Relaxed point defects in ScVO4 (I41/a)

Each is one defect in a periodic cell, named by the atoms that it adds and removes. Nearby atoms may have rearranged, and its site needn't be the most stable one. Unless it was free, the lattice is the bulk crystal's, which may come from another functional.

One interstitial Co atom (CoO64Sc16V16, charge +4, atomic moments summing to 1 μB), loosely relaxed in HSE06:
97
Lattice="-9.7023 0 0 0 -9.7023 0 -4.8512 -4.8512 10.6206" pbc="T T T"
O -1.192 -6.855 0.443
O -6.001 -6.845 0.443
O -8.557 -0.452 0.446
O -8.617 -5.276 0.456
O -5.955 -2.016 0.454
O -3.665 -0.442 0.452
O -3.477 -5.143 0.697
Co -2.437 -3.681 0.733
O -1.36 -2.139 0.668
Sc -9.634 -8.539 1.289
Sc -4.913 -8.463 1.285
V -7.336 -6.106 1.27
V -7.226 -1.184 1.28
Sc -5.129 -3.735 1.423
Sc -9.455 -3.546 1.438
V -2.546 -1.054 1.512
V -2.263 -6.266 1.552
O -3.278 -2.736 2.032
O -1.539 -4.603 2.056
O -6.47 -9.661 2.189
O -1.616 -9.538 2.201
O -3.225 -7.481 2.211
O -8.083 -7.329 2.19
O -6.612 -4.876 2.236
O -7.945 -2.418 2.243
O -3.897 -9.961 2.974
O -10.65 -7.055 2.968
O -8.95 -9.607 3.117
O -5.596 -7.393 3.115
O -4.044 -4.929 3.156
O -8.947 -4.722 3.177
O -5.588 -2.573 3.163
O -10.506 -2.379 3.152
V -4.851 -10.996 4.017
V -9.691 -10.871 4.036
Sc -7.271 -8.502 3.98
V -4.855 -6.136 4.042
V -9.687 -6.006 4.012
Sc -2.431 -8.51 4.074
Sc -2.418 -3.657 4.072
Sc -7.27 -3.647 4.089
O -6.091 -10.14 4.819
O -8.463 -6.866 4.827
O -3.57 -11.765 4.868
O -8.438 -11.71 4.876
O -10.993 -10.118 4.887
O -3.553 -6.893 4.891
O -10.97 -5.254 4.87
O -6.113 -5.29 4.875
O -8.456 -9.309 5.728
O -3.644 -9.319 5.733
O -10.913 -7.7 5.735
O -6.096 -7.7 5.725
O -8.437 -4.453 5.767
O -3.572 -4.441 5.791
O -10.973 -2.873 5.788
O -6.108 -2.847 5.762
Sc -7.299 -10.974 6.611
Sc -12.141 -10.937 6.626
V -9.709 -8.555 6.616
V -4.849 -8.46 6.622
Sc -12.116 -6.079 6.633
Sc -7.242 -6.029 6.607
V -9.716 -3.682 6.638
V -4.831 -3.624 6.633
O -8.936 -12.151 7.522
O -4.088 -12.04 7.513
O -10.513 -9.79 7.486
O -4.037 -7.227 7.493
O -10.464 -4.972 7.512
O -5.615 -4.85 7.52
O -5.744 -9.636 7.561
O -8.792 -7.387 7.566
O -8.13 -9.889 8.314
O -6.425 -7.109 8.304
O -11.367 -12.113 8.414
O -6.494 -12.079 8.445
O -12.931 -9.74 8.415
O -11.319 -7.27 8.415
O -12.895 -4.899 8.424
O -8.062 -4.915 8.446
V -7.332 -8.464 8.851
Sc -9.758 -10.996 9.221
Sc -4.836 -10.917 9.226
Sc -9.723 -6.069 9.236
Sc -4.814 -6.018 9.228
V -12.134 -13.353 9.31
V -7.279 -13.348 9.301
V -12.134 -8.499 9.296
O -6.19 -9.16 10.044
O -8.425 -7.806 10.04
O -10.869 -14.156 10.179
O -6.026 -14.167 10.184
O -13.39 -12.54 10.18
O -8.531 -12.523 10.185
O -10.881 -9.309 10.186
O -13.39 -7.695 10.184

One interstitial Co atom (CoO64Sc16V16, charge +3), loosely relaxed in HSE06:
97
Lattice="-9.7023 0 0 0 -9.7023 0 -4.8512 -4.8512 10.6206" pbc="T T T"
O -5.994 -6.851 0.451
O -1.186 -6.848 0.453
O -8.604 -5.279 0.461
O -5.956 -2.02 0.461
O -3.666 -0.452 0.457
O -8.559 -0.447 0.454
O -3.532 -5.188 0.633
O -1.325 -2.111 0.634
Co -2.427 -3.651 0.719
Sc -9.657 -8.517 1.303
Sc -4.898 -8.479 1.298
V -7.319 -6.103 1.279
V -7.235 -1.193 1.284
Sc -5.08 -3.733 1.424
Sc -9.476 -3.565 1.428
V -2.329 -6.207 1.489
V -2.53 -1.097 1.495
O -1.559 -4.613 2.054
O -3.291 -2.696 2.061
O -6.477 -9.665 2.192
O -1.626 -9.555 2.207
O -3.221 -7.455 2.208
O -8.072 -7.33 2.194
O -6.589 -4.87 2.235
O -7.967 -2.424 2.241
O -3.925 -9.919 2.99
O -10.618 -7.099 2.983
O -8.953 -9.61 3.123
O -5.595 -7.39 3.124
O -4.038 -4.919 3.146
O -10.512 -2.393 3.144
O -8.946 -4.735 3.168
O -5.607 -2.563 3.168
V -4.855 -10.988 4.014
V -9.697 -10.877 4.031
Sc -7.275 -8.499 3.981
Sc -2.424 -8.506 4.049
V -4.852 -6.129 4.039
V -9.695 -6.021 4.005
Sc -2.423 -3.655 4.054
Sc -7.277 -3.649 4.072
O -6.1 -10.134 4.821
O -8.451 -6.863 4.824
O -3.575 -11.76 4.869
O -8.443 -11.711 4.873
O -10.998 -10.125 4.88
O -3.554 -6.892 4.887
O -10.977 -5.259 4.862
O -6.107 -5.285 4.872
O -8.463 -9.307 5.73
O -3.638 -9.318 5.734
O -10.913 -7.701 5.739
O -6.095 -7.692 5.73
O -8.439 -4.448 5.767
O -3.576 -4.443 5.787
O -10.973 -2.872 5.789
O -6.112 -2.845 5.762
Sc -7.305 -10.968 6.613
Sc -12.14 -10.939 6.634
V -9.706 -8.544 6.628
V -4.845 -8.463 6.618
Sc -12.115 -6.075 6.635
Sc -7.249 -6.033 6.613
V -9.716 -3.679 6.64
V -4.834 -3.625 6.63
O -8.935 -12.145 7.525
O -4.087 -12.05 7.516
O -10.521 -9.785 7.494
O -5.74 -9.65 7.536
O -8.807 -7.352 7.545
O -4.034 -7.232 7.497
O -10.465 -4.966 7.514
O -5.618 -4.853 7.52
O -8.135 -9.874 8.316
O -6.424 -7.118 8.323
O -11.359 -12.112 8.425
O -6.5 -12.074 8.443
O -12.941 -9.743 8.419
O -11.314 -7.271 8.416
O -12.895 -4.903 8.431
O -8.057 -4.919 8.444
V -7.285 -8.494 8.901
Sc -9.738 -10.981 9.243
Sc -4.82 -6.023 9.248
V -12.13 -13.355 9.316
V -7.277 -13.349 9.298
Sc -4.852 -10.92 9.251
V -12.132 -8.503 9.294
Sc -9.707 -6.081 9.251
O -6.143 -9.21 10.02
O -8.423 -7.788 10.03
O -10.866 -14.16 10.183
O -6.021 -14.156 10.182
O -13.387 -12.541 10.186
O -8.527 -12.54 10.19
O -10.88 -9.309 10.185
O -13.381 -7.694 10.185

One interstitial Co atom (CoO64Sc16V16, charge +2, atomic moments summing to 1 μB), loosely relaxed in HSE06:
97
Lattice="-9.7023 0 0 0 -9.7023 0 -4.8512 -4.8512 10.6206" pbc="T T T"
O -6.023 -6.875 0.452
O -1.222 -6.807 0.474
O -3.661 -5.351 0.538
O -8.596 -5.271 0.465
O -5.951 -2.008 0.465
O -1.183 -1.929 0.531
O -3.634 -0.474 0.471
O -8.537 -0.404 0.45
Co -2.426 -3.642 0.732
Sc -9.687 -8.473 1.317
Sc -4.871 -8.51 1.319
V -7.314 -6.094 1.288
V -7.24 -1.185 1.281
Sc -5.048 -3.701 1.415
Sc -9.504 -3.575 1.412
V -2.423 -1.128 1.44
V -2.423 -6.151 1.451
O -1.584 -4.643 2.093
O -3.265 -2.625 2.093
O -6.494 -9.66 2.198
O -1.63 -9.54 2.22
O -3.23 -7.442 2.22
O -8.069 -7.322 2.2
O -6.561 -4.856 2.225
O -7.991 -2.421 2.222
O -10.561 -7.161 3.048
O -4.01 -9.803 3.052
O -8.951 -9.605 3.128
O -5.613 -7.373 3.125
O -4.026 -4.897 3.106
O -10.526 -2.374 3.108
O -8.933 -4.735 3.154
O -5.62 -2.541 3.155
V -4.87 -10.951 4.008
V -9.709 -10.865 4.018
Sc -7.28 -8.49 3.991
Sc -2.431 -8.488 4.024
V -4.849 -6.111 4.01
V -9.688 -6.023 4.006
Sc -2.426 -3.634 4.033
Sc -7.276 -3.637 4.051
O -6.129 -10.134 4.836
O -8.436 -6.848 4.836
O -8.462 -11.705 4.863
O -3.583 -11.722 4.858
O -11.002 -10.111 4.876
O -3.561 -6.861 4.873
O -6.092 -5.275 4.862
O -10.969 -5.246 4.862
O -8.473 -9.295 5.734
O -6.092 -7.687 5.734
O -3.64 -9.285 5.763
O -10.93 -7.691 5.761
O -8.427 -4.436 5.76
O -3.572 -4.416 5.78
O -10.984 -2.854 5.778
O -6.127 -2.844 5.761
Sc -12.146 -10.92 6.637
Sc -7.309 -10.946 6.618
V -9.714 -8.53 6.639
V -4.849 -8.443 6.643
Sc -12.113 -6.055 6.637
Sc -7.249 -6.034 6.619
V -9.718 -3.669 6.618
V -4.838 -3.608 6.624
O -8.946 -12.142 7.516
O -4.099 -12.027 7.502
O -10.527 -9.777 7.503
O -5.742 -9.644 7.542
O -8.824 -7.331 7.536
O -4.03 -7.196 7.501
O -10.456 -4.948 7.502
O -5.61 -4.84 7.518
O -8.135 -9.864 8.328
O -6.418 -7.122 8.324
O -11.371 -12.103 8.44
O -6.515 -12.046 8.427
O -12.949 -9.728 8.423
O -11.31 -7.248 8.423
O -12.888 -4.873 8.437
O -8.039 -4.939 8.427
V -7.268 -8.498 8.935
V -12.128 -13.341 9.345
V -7.279 -13.342 9.272
Sc -9.724 -10.969 9.274
Sc -4.866 -10.911 9.262
V -12.126 -8.49 9.291
Sc -9.684 -6.074 9.263
Sc -4.831 -6.009 9.274
O -6.111 -9.212 10.031
O -8.43 -7.775 10.026
O -10.851 -14.162 10.187
O -6.002 -14.079 10.161
O -8.558 -12.604 10.157
O -13.409 -12.523 10.185
O -10.884 -9.298 10.185
O -13.364 -7.68 10.187

One interstitial Co atom (CoO64Sc16V16, charge +1, atomic moments summing to 2 μB), relaxed in HSE06:
97
Lattice="-9.7023 0 0 0 -9.7023 0 -4.8512 -4.8512 10.6206" pbc="T T T"
O -6.014 -6.867 0.462
O -1.202 -6.829 0.484
O -8.565 -5.285 0.472
O -3.662 -5.326 0.529
O -5.982 -1.993 0.472
O -1.186 -1.953 0.525
O -8.547 -0.411 0.461
O -3.656 -0.449 0.482
Co -2.424 -3.639 0.654
Sc -9.688 -8.48 1.32
Sc -4.871 -8.502 1.321
V -7.294 -6.096 1.31
V -7.26 -1.183 1.302
V -2.419 -6.142 1.431
Sc -5.038 -3.667 1.383
Sc -9.513 -3.61 1.382
V -2.431 -1.134 1.421
O -6.501 -9.648 2.203
O -1.632 -9.564 2.233
O -3.228 -7.417 2.233
O -8.063 -7.333 2.204
O -6.542 -4.837 2.221
O -1.607 -4.72 2.161
O -3.24 -2.552 2.157
O -8.008 -2.439 2.218
O -4.04 -9.746 3.082
O -8.94 -9.63 3.119
O -5.624 -7.35 3.117
O -10.529 -7.227 3.08
O -4.055 -4.857 3.112
O -8.919 -4.753 3.136
O -5.631 -2.522 3.138
O -10.496 -2.416 3.115
V -9.71 -10.885 4.011
V -4.871 -10.939 4.001
Sc -7.28 -8.491 3.989
Sc -2.431 -8.488 4.025
V -4.848 -6.092 4.003
V -9.687 -6.037 3.996
Sc -7.276 -3.638 4.043
Sc -2.426 -3.635 4.032
O -6.132 -10.136 4.836
O -8.433 -6.846 4.834
O -8.459 -11.709 4.866
O -3.595 -11.71 4.866
O -10.999 -10.125 4.87
O -3.563 -6.848 4.867
O -10.955 -5.261 4.868
O -6.093 -5.272 4.865
O -8.473 -9.296 5.726
O -6.092 -7.688 5.727
O -3.634 -9.273 5.771
O -10.937 -7.704 5.769
O -8.422 -4.437 5.758
O -3.564 -4.41 5.777
O -10.991 -2.86 5.774
O -6.129 -2.842 5.758
Sc -7.328 -10.952 6.636
Sc -12.149 -10.922 6.645
V -9.711 -8.536 6.637
V -4.852 -8.437 6.643
Sc -12.11 -6.053 6.645
Sc -7.229 -6.029 6.636
V -9.722 -3.684 6.611
V -4.833 -3.593 6.617
O -8.958 -12.163 7.513
O -4.101 -12.019 7.502
O -10.538 -9.777 7.499
O -5.76 -9.64 7.519
O -8.804 -7.336 7.512
O -4.018 -7.196 7.497
O -10.454 -4.955 7.501
O -5.599 -4.819 7.516
O -8.156 -9.917 8.329
O -6.396 -7.068 8.325
O -11.374 -12.094 8.438
O -6.516 -12.058 8.431
O -12.956 -9.725 8.419
O -11.303 -7.25 8.419
O -12.885 -4.882 8.436
O -8.039 -4.927 8.432
V -7.269 -8.497 8.872
V -12.129 -13.34 9.339
V -7.279 -13.342 9.286
Sc -9.713 -10.954 9.269
Sc -4.892 -10.869 9.283
V -12.126 -8.489 9.284
Sc -9.659 -6.115 9.284
Sc -4.842 -6.023 9.269
O -6.002 -9.228 10.023
O -8.542 -7.755 10.017
O -10.857 -14.147 10.189
O -6.009 -14.095 10.175
O -8.551 -12.587 10.17
O -13.406 -12.535 10.187
O -10.899 -9.298 10.185
O -13.35 -7.679 10.188

One interstitial Co atom (CoO64Sc16V16, atomic moments summing to 2.9 μB), loosely relaxed in HSE06:
97
Lattice="-9.7023 0 0 0 -9.7023 0 -4.8512 -4.8512 10.6206" pbc="T T T"
O -6.02 -6.873 0.472
O -1.112 -6.852 0.465
O -8.556 -5.274 0.477
O -3.754 -5.271 0.537
O -5.982 -1.998 0.47
O -1.183 -1.968 0.52
O -8.54 -0.416 0.458
O -3.65 -0.442 0.474
Co -2.445 -3.651 0.644
Sc -4.856 -8.498 1.342
Sc -9.712 -8.445 1.291
V -7.298 -6.097 1.316
V -7.259 -1.19 1.3
Sc -5.019 -3.713 1.363
Sc -9.544 -3.615 1.396
V -2.429 -1.139 1.416
V -2.419 -6.158 1.454
O -1.577 -4.658 2.142
O -3.249 -2.548 2.149
O -6.504 -9.655 2.205
O -1.629 -9.569 2.226
O -8.081 -7.328 2.207
O -6.535 -4.848 2.232
O -8.009 -2.443 2.221
O -3.284 -7.47 2.252
O -4.044 -9.779 3.086
O -8.944 -9.623 3.129
O -5.657 -7.357 3.135
O -10.554 -7.217 3.076
O -4.031 -4.87 3.121
O -8.91 -4.754 3.148
O -5.628 -2.537 3.147
O -10.498 -2.39 3.122
V -4.875 -10.961 4.013
V -9.71 -10.868 4.025
Sc -7.29 -8.495 3.984
Sc -2.461 -8.479 3.988
V -4.845 -6.104 3.997
V -9.691 -6.039 3.989
Sc -7.272 -3.639 4.038
Sc -2.403 -3.643 3.999
O -6.14 -10.137 4.838
O -8.436 -6.845 4.831
O -8.457 -11.711 4.87
O -3.59 -11.726 4.872
O -11.006 -10.113 4.875
O -3.573 -6.852 4.882
O -10.953 -5.259 4.865
O -6.08 -5.272 4.864
O -8.483 -9.298 5.722
O -6.097 -7.69 5.736
O -3.641 -9.283 5.765
O -10.941 -7.695 5.765
O -8.415 -4.435 5.765
O -3.551 -4.414 5.777
O -10.982 -2.855 5.774
O -6.119 -2.838 5.753
Sc -7.326 -10.948 6.629
V -9.718 -8.526 6.634
V -4.855 -8.447 6.644
Sc -12.108 -6.053 6.649
Sc -7.227 -6.027 6.634
V -9.712 -3.668 6.616
V -4.822 -3.598 6.611
Sc -12.146 -10.921 6.652
O -8.951 -12.149 7.516
O -4.093 -12.034 7.508
O -10.541 -9.759 7.505
O -5.756 -9.651 7.51
O -8.809 -7.319 7.495
O -4.014 -7.208 7.502
O -10.452 -4.942 7.502
O -5.592 -4.827 7.504
O -8.153 -9.901 8.317
O -6.394 -7.069 8.323
O -11.352 -12.083 8.439
O -6.518 -12.068 8.415
O -12.969 -9.731 8.415
O -11.305 -7.244 8.413
O -12.877 -4.887 8.431
O -8.038 -4.91 8.437
V -7.271 -8.489 8.882
V -12.104 -13.339 9.323
V -7.271 -13.334 9.298
Sc -9.681 -10.913 9.332
Sc -4.918 -10.909 9.335
V -12.146 -8.488 9.269
Sc -9.664 -6.102 9.286
Sc -4.834 -6.027 9.275
O -6.017 -9.24 10.012
O -8.542 -7.731 9.994
O -10.841 -14.148 10.179
O -5.995 -14.118 10.156
O -8.531 -12.563 10.186
O -13.368 -12.542 10.181
O -10.929 -9.294 10.178
O -13.364 -7.68 10.179

One interstitial Co atom (CoO64Sc16V16, charge -1, atomic moments summing to 3.9 μB), loosely relaxed in HSE06:
97
Lattice="-9.7023 0 0 0 -9.7023 0 -4.8512 -4.8512 10.6206" pbc="T T T"
O -6.023 -6.865 0.469
O -1.125 -6.863 0.46
O -8.562 -5.276 0.477
O -3.756 -5.259 0.529
O -5.994 -2.003 0.479
O -1.099 -2.017 0.53
O -8.53 -0.412 0.47
O -3.724 -0.417 0.46
Co -2.429 -3.637 0.639
Sc -4.826 -8.535 1.306
Sc -9.725 -8.444 1.308
V -7.299 -6.092 1.311
V -7.256 -1.186 1.314
Sc -4.999 -3.705 1.375
Sc -9.561 -3.577 1.373
V -2.426 -6.152 1.456
V -2.428 -1.127 1.466
O -1.57 -4.664 2.139
O -3.29 -2.617 2.139
O -6.478 -9.657 2.212
O -1.564 -9.511 2.248
O -3.283 -7.472 2.244
O -8.073 -7.324 2.21
O -6.541 -4.84 2.231
O -8.021 -2.434 2.233
O -4.007 -9.796 3.076
O -8.906 -9.616 3.147
O -5.647 -7.361 3.147
O -10.543 -7.185 3.081
O -4.033 -4.9 3.123
O -10.532 -2.377 3.121
O -8.916 -4.736 3.157
O -5.645 -2.539 3.158
V -4.87 -10.961 4.001
V -9.718 -10.858 4.011
Sc -7.278 -8.488 3.981
Sc -2.426 -8.487 3.954
V -4.841 -6.12 4.016
V -9.686 -6.017 4.004
Sc -7.28 -3.639 4.037
Sc -2.428 -3.641 3.967
O -6.13 -10.136 4.832
O -8.423 -6.84 4.832
O -8.477 -11.709 4.863
O -3.6 -11.73 4.871
O -10.995 -10.113 4.888
O -3.559 -6.865 4.889
O -6.083 -5.266 4.866
O -10.959 -5.248 4.873
O -8.472 -9.291 5.734
O -6.082 -7.684 5.732
O -3.631 -9.293 5.76
O -10.928 -7.688 5.76
O -8.428 -4.436 5.76
O -3.562 -4.422 5.772
O -11 -2.856 5.772
O -6.135 -2.84 5.761
Sc -7.331 -10.953 6.627
V -9.713 -8.516 6.639
V -4.843 -8.46 6.638
Sc -7.227 -6.023 6.626
V -9.726 -3.663 6.611
V -4.835 -3.612 6.61
Sc -12.148 -10.926 6.659
Sc -12.11 -6.052 6.658
O -8.963 -12.137 7.498
O -4.099 -12.049 7.508
O -10.548 -9.747 7.511
O -5.753 -9.668 7.49
O -8.81 -7.302 7.487
O -4.008 -7.23 7.51
O -10.458 -4.929 7.51
O -5.594 -4.839 7.502
O -8.159 -9.903 8.308
O -6.397 -7.074 8.307
O -11.362 -12.077 8.431
O -6.524 -12.082 8.421
O -12.971 -9.744 8.408
O -11.289 -7.236 8.409
O -12.895 -4.903 8.433
O -8.031 -4.895 8.422
V -7.273 -8.492 8.875
V -12.13 -8.49 9.245
V -12.127 -13.342 9.304
V -7.276 -13.34 9.317
Sc -9.688 -10.909 9.337
Sc -4.92 -10.92 9.342
Sc -9.631 -6.061 9.341
Sc -4.869 -6.068 9.339
O -6.017 -9.257 9.995
O -8.535 -7.723 9.988
O -10.872 -14.138 10.173
O -6.002 -14.136 10.166
O -13.381 -12.544 10.172
O -8.548 -12.543 10.167
O -10.925 -9.29 10.17
O -13.333 -7.688 10.17

One interstitial Cu atom (CuO64Sc16V16, charge +3, atomic moments summing to 1.9 μB), loosely relaxed in r2SCAN:
97
Lattice="-9.7023 0 0 0 -9.7023 0 -4.8512 -4.8512 10.6206" pbc="T T T"
O -1.174 -6.886 0.437
O -6.089 -6.765 0.405
O -3.611 -5.384 0.405
O -8.525 -5.263 0.439
O -1.015 -2.038 0.407
O -8.679 -0.405 0.405
O -5.864 -2.091 0.521
O -3.834 -0.353 0.52
V -7.422 -1.294 1.141
V -2.273 -1.146 1.138
Sc -4.95 -8.264 1.21
Sc -4.747 -3.883 1.211
Sc -9.703 -8.461 1.34
Sc -9.692 -3.684 1.34
V -2.388 -6.128 1.385
V -7.309 -6.017 1.387
Cu -4.851 -1.222 1.904
O -6.454 -9.763 2.029
O -3.244 -2.381 2.025
O -1.653 -9.696 2.2
O -3.247 -7.419 2.191
O -8.093 -7.344 2.213
O -1.602 -4.804 2.211
O -6.45 -4.727 2.191
O -8.042 -2.45 2.2
O -8.905 -9.66 3.072
O -10.547 -7.338 3.063
O -5.692 -7.306 3.058
O -8.849 -4.809 3.062
O -4.006 -4.841 3.058
O -10.494 -2.489 3.073
O -4.147 -9.756 3.288
O -5.549 -2.394 3.287
V -9.698 -6.074 3.921
V -9.701 -10.925 3.974
Sc -7.336 -8.464 4.01
Sc -2.438 -8.51 4.011
V -4.849 -6.075 3.965
Sc -2.359 -3.685 4.011
Sc -7.26 -3.635 4.012
V -4.848 -10.926 4.411
O -8.41 -11.7 4.834
O -10.993 -10.15 4.832
O -8.461 -6.845 4.839
O -10.932 -5.302 4.839
O -3.62 -6.913 4.853
O -6.074 -5.233 4.854
O -3.464 -11.805 4.983
O -6.234 -10.047 4.981
O -3.704 -9.411 5.746
O -8.509 -9.271 5.728
O -11.016 -7.737 5.738
O -6.139 -7.661 5.748
O -3.552 -4.49 5.748
O -8.378 -4.412 5.74
O -10.892 -2.877 5.728
O -5.994 -2.734 5.744
V -9.732 -8.481 6.638
V -4.905 -8.492 6.641
Sc -12.117 -6.095 6.624
Sc -7.274 -6.055 6.623
V -9.665 -3.668 6.635
V -4.79 -3.657 6.635
Sc -12.082 -10.957 6.661
Sc -7.32 -10.894 6.661
O -8.89 -12.081 7.509
O -10.511 -9.77 7.51
O -4.032 -7.287 7.526
O -8.9 -7.213 7.481
O -10.493 -4.935 7.482
O -5.656 -4.864 7.524
O -4.023 -12.122 7.567
O -5.677 -9.73 7.568
O -11.319 -12.096 8.384
O -6.479 -12.089 8.438
O -12.921 -9.764 8.44
O -8.082 -9.755 8.385
O -11.29 -7.238 8.376
O -6.458 -7.202 8.366
O -12.935 -4.949 8.366
O -8.102 -4.91 8.379
V -12.183 -13.345 9.231
Sc -9.701 -10.927 9.199
V -7.215 -8.507 9.231
Sc -9.698 -6.075 9.203
Sc -4.846 -6.076 9.209
V -7.326 -13.338 9.261
Sc -4.85 -10.924 9.292
V -12.068 -8.513 9.257
O -10.961 -14.168 10.132
O -8.629 -12.584 10.106
O -10.77 -9.267 10.106
O -8.436 -7.684 10.131
O -13.445 -12.591 10.158
O -5.955 -9.259 10.161
O -6.232 -14.271 10.269
O -13.161 -7.582 10.267

One interstitial Cu atom (CuO64Sc16V16, charge -1), loosely relaxed in r2SCAN:
97
Lattice="-9.7023 0 0 0 -9.7023 0 -4.8512 -4.8512 10.6206" pbc="T T T"
O -5.967 -6.888 0.419
O -1.117 -6.876 0.423
O -8.644 -5.273 0.427
O -3.762 -5.228 0.411
O -1.151 -2 0.457
O -8.453 -0.391 0.452
O -3.226 -9.825 0.579
O -6.244 -2.112 0.561
Cu -4.565 -1.373 0.916
V -7.33 -6.122 1.208
V -2.424 -6.034 1.22
Sc -9.62 -8.448 1.297
Sc -4.735 -8.396 1.332
Sc -9.769 -3.69 1.295
Sc -5.021 -3.848 1.373
V -7.392 -1.187 1.541
V -2.2 -1.246 1.587
O -3.395 -2.512 2.145
O -6.293 -9.642 2.239
O -8.001 -7.366 2.173
O -3.128 -7.277 2.186
O -6.621 -4.881 2.191
O -1.72 -4.782 2.16
O -8.279 -2.521 2.278
O -1.332 -9.616 2.37
O -8.64 -9.743 3.049
O -10.763 -2.384 3.034
O -3.89 -9.652 3.11
O -10.41 -7.289 3.105
O -5.564 -7.334 3.115
O -9.019 -4.818 3.11
O -4.149 -4.826 3.105
O -5.794 -2.528 3.128
V -9.728 -10.887 3.875
V -4.882 -10.913 3.884
Sc -7.182 -8.503 3.978
Sc -2.345 -8.459 3.99
Sc -7.384 -3.678 3.993
Sc -2.537 -3.648 3.972
V -9.703 -6.066 4.073
V -4.859 -6.083 4.055
O -3.684 -11.711 4.842
O -8.349 -6.891 4.823
O -11.047 -5.227 4.834
O -8.616 -11.807 4.859
O -10.861 -10.054 4.9
O -6.067 -10.139 4.866
O -3.53 -6.858 4.862
O -6.164 -5.273 4.869
O -8.366 -9.325 5.727
O -6.04 -7.691 5.739
O -10.912 -7.622 5.698
O -8.48 -4.513 5.711
O -3.655 -4.442 5.727
O -11.101 -2.817 5.722
O -3.527 -9.263 5.786
O -6.234 -2.874 5.793
V -9.688 -8.552 6.546
V -9.737 -3.568 6.502
Sc -12.164 -10.92 6.637
Sc -7.25 -6.082 6.604
Sc -12.15 -6.036 6.587
V -4.914 -3.627 6.626
Sc -7.281 -10.932 6.656
V -4.816 -8.513 6.664
O -8.884 -7.246 7.403
O -10.508 -4.871 7.398
O -8.946 -12.072 7.454
O -4.1 -12.071 7.499
O -5.662 -9.777 7.512
O -10.528 -9.741 7.487
O -4.049 -7.206 7.513
O -5.625 -4.94 7.501
O -11.34 -12.078 8.398
O -6.518 -12.109 8.433
O -12.963 -9.759 8.399
O -8.11 -9.753 8.383
O -11.355 -7.223 8.371
O -6.477 -7.238 8.413
O -12.884 -4.884 8.434
O -8.034 -4.913 8.435
Sc -9.738 -6.053 8.95
V -12.043 -13.365 9.325
Sc -9.713 -10.922 9.253
Sc -4.885 -10.935 9.275
V -12.174 -8.479 9.272
V -7.351 -8.459 9.273
Sc -4.83 -6.057 9.271
V -7.24 -13.392 9.382
O -10.702 -14.182 10.099
O -5.818 -14.1 10.12
O -13.467 -7.721 10.13
O -8.663 -7.604 10.051
O -13.292 -12.487 10.203
O -8.519 -12.459 10.155
O -10.945 -9.338 10.165
O -6.118 -9.31 10.184

One interstitial Cu atom (CuO64Sc16V16, atomic moments summing to 0.9 μB), relaxed in r2SCAN:
97
Lattice="-9.7023 0 0 0 -9.7023 0 -4.8512 -4.8512 10.6206" pbc="T T T"
O -6.028 -6.892 0.442
O -1.16 -6.846 0.446
O -8.526 -0.385 0.44
O -3.693 -0.432 0.445
O -8.582 -5.266 0.455
O -3.768 -5.325 0.516
O -5.972 -2.011 0.456
O -1.085 -1.955 0.516
Cu -2.437 -3.637 0.731
Sc -9.707 -8.465 1.325
Sc -4.845 -8.516 1.325
V -7.304 -6.093 1.297
V -7.251 -1.184 1.297
V -2.441 -6.152 1.397
Sc -5.007 -3.684 1.388
Sc -9.555 -3.594 1.385
V -2.409 -1.123 1.399
O -6.474 -9.648 2.211
O -1.593 -9.54 2.247
O -3.258 -7.433 2.248
O -8.08 -7.33 2.212
O -6.531 -4.837 2.223
O -1.605 -4.769 2.196
O -3.251 -2.507 2.197
O -8.026 -2.442 2.22
O -4.034 -9.719 3.09
O -8.903 -9.636 3.11
O -10.52 -7.257 3.092
O -5.65 -7.343 3.111
O -8.909 -4.753 3.131
O -4.056 -4.839 3.119
O -5.65 -2.521 3.131
O -10.501 -2.433 3.119
V -9.701 -10.884 4.008
V -4.86 -10.939 3.996
Sc -7.278 -8.488 3.98
Sc -2.427 -8.488 3.988
V -4.852 -6.094 4.007
V -9.696 -6.038 3.999
Sc -7.278 -3.638 4.017
Sc -2.429 -3.635 4.002
O -6.131 -10.125 4.848
O -8.422 -6.851 4.848
O -8.447 -11.722 4.875
O -3.593 -11.725 4.883
O -10.982 -10.111 4.887
O -3.572 -6.866 4.887
O -6.107 -5.257 4.874
O -10.965 -5.25 4.883
O -8.461 -9.303 5.721
O -6.094 -7.676 5.722
O -3.606 -9.294 5.757
O -10.953 -7.683 5.751
O -8.43 -4.439 5.752
O -3.569 -4.433 5.768
O -10.99 -2.842 5.765
O -6.126 -2.839 5.752
Sc -12.14 -10.92 6.647
Sc -7.303 -10.942 6.617
V -9.714 -8.517 6.624
V -4.846 -8.462 6.629
Sc -12.119 -6.06 6.647
Sc -7.255 -6.038 6.617
V -9.717 -3.657 6.619
V -4.842 -3.62 6.623
O -8.931 -12.122 7.522
O -4.078 -12.049 7.516
O -10.532 -9.758 7.525
O -5.724 -9.688 7.5
O -8.84 -7.29 7.494
O -4.027 -7.219 7.525
O -10.479 -4.929 7.515
O -5.626 -4.86 7.523
O -8.125 -9.857 8.334
O -6.433 -7.126 8.333
O -11.348 -12.085 8.422
O -6.499 -12.061 8.405
O -12.962 -9.747 8.403
O -11.3 -7.233 8.405
O -12.91 -4.892 8.423
O -8.057 -4.921 8.405
V -7.276 -8.493 9.008
V -12.128 -13.34 9.321
V -7.278 -13.343 9.28
Sc -9.711 -10.936 9.311
Sc -4.875 -10.919 9.289
V -12.13 -8.491 9.267
Sc -9.68 -6.058 9.289
Sc -4.847 -6.044 9.311
O -6.004 -9.237 10.001
O -8.55 -7.743 9.993
O -10.859 -14.158 10.185
O -6.01 -14.121 10.172
O -8.544 -12.561 10.172
O -13.395 -12.521 10.184
O -10.91 -9.305 10.189
O -13.348 -7.674 10.187
